Relaxed surfaces of C6Ba2F5Sr (P3m1)

Miller indices refer to the conventional cell with roughly a = 4.3 Å, c = 13.3 Å. A slab's termination, or an adsorbate's site, needn't be the most stable one. Unless it was free, the lattice is the bulk crystal's, which may come from another functional.

A (0001) slab (2 Ba, 6 C, 5 F and 1 Sr atoms), relaxed in r2SCAN with the first 3 atoms held:
14
Lattice="4.2926 0 0 -2.1463 3.7175 0 0 0 25.919" pbc="T T F"
F 2.146 1.239 11.369
F 0 2.478 13.167
Ba 2.146 1.239 14.262
C -0.715 1.24 7.814
C 0.715 1.24 7.814
C -1.43 2.478 7.814
C 1.43 2.478 7.814
C -0.715 3.717 7.814
C 0.715 3.717 7.814
Ba 0 2.478 10.476
F 0 0 15.204
F 2.146 1.239 16.878
Sr 0 0 17.667
F 0 2.478 18.323
